Trigonal IrPd3As8 from first principles

The starting structure is a guess, made by putting other elements into another crystal's structure, and relaxing or resizing it with learned potentials.

r2SCAN: meta-GGA DFT (our DFT code), gave the structure
HSE06: hybrid DFT (our DFT code), at the r2SCAN geometry
PBEsol: plane-wave DFT (our DFT code), relaxed for itself
PET-MAD-S 1.6: machine-learned potential, relaxed for itself

Computing times, on virtual CPUs of a shared AMD EPYC server
Method | k-points | One run
r2SCAN (our DFT code) | 6×6×6 | 1.9 min on 1 CPU
r2SCAN (VASP) | 6×6×6 | not given
PBEsol (our DFT code) | 6×6×6 | 72 s on 1 CPU
MGGAC (VASP) | 6×6×6 | not given
r2SCAN+SOC (our DFT code) | 6×6×6 | 62 s on 4 CPUs
HISS (our DFT code) | 6×6×6 | 67 s on 12 CPUs
HSE06 (our DFT code) | 6×6×6 | 63 s on 12 CPUs
PET-MAD-S 1.6 | n/a | under 1 s on 1 CPU
One run is the wall time to compute the 12-atom cell from scratch, at fixed geometry with those k-points, plus any analysis of its bands, orbitals and charges, which differs between methods.

HSE06 tends to make a metal's bands too wide and its moments too large, so a GGA is often nearer to measurement. The density of states is a broadened average over interpolated bands, and can be 20% or more from the value at the Fermi level itself.

Property | r2SCAN | HSE06 | PBEsol | PET-MAD-S 1.6
Formation energy (eV/atom) | −0.393 | n/a | −0.377 | −0.393
Volume per atom (Å³) | 18.11 | n/a | 17.73 | 18.24
Bulk modulus (GPa) | n/a | n/a | n/a | 123
Density of states within 0.4 eV of E_F (states/eV per atom) | 0.32 | 0.27 | 0.33 | n/a
Highest phonon at Γ (cm⁻¹) | n/a | n/a | 265 | 272

It has no band gap in r2SCAN. It has none in HISS or HSE06 either.

At 0 K, PBEsol finds no imaginary vibration at the zone centre.

The crystal is trigonal (R-3). Its primitive cell in POSCAR format:
IrPd3As8
1.0
4.2362 2.4458 3.4949
-4.2362 2.4458 3.4949
0 -4.8916 3.4949
As Pd Ir
8 3 1
Direct
0.3843 0.3843 0.3843
0.6157 0.6157 0.6157
0.8847 0.1109 0.6221
0.1153 0.8891 0.3779
0.6221 0.8847 0.1109
0.3779 0.1153 0.8891
0.1109 0.6221 0.8847
0.8891 0.3779 0.1153
0.5 0.5 0
0 0.5 0.5
0.5 0 0.5
0 0 0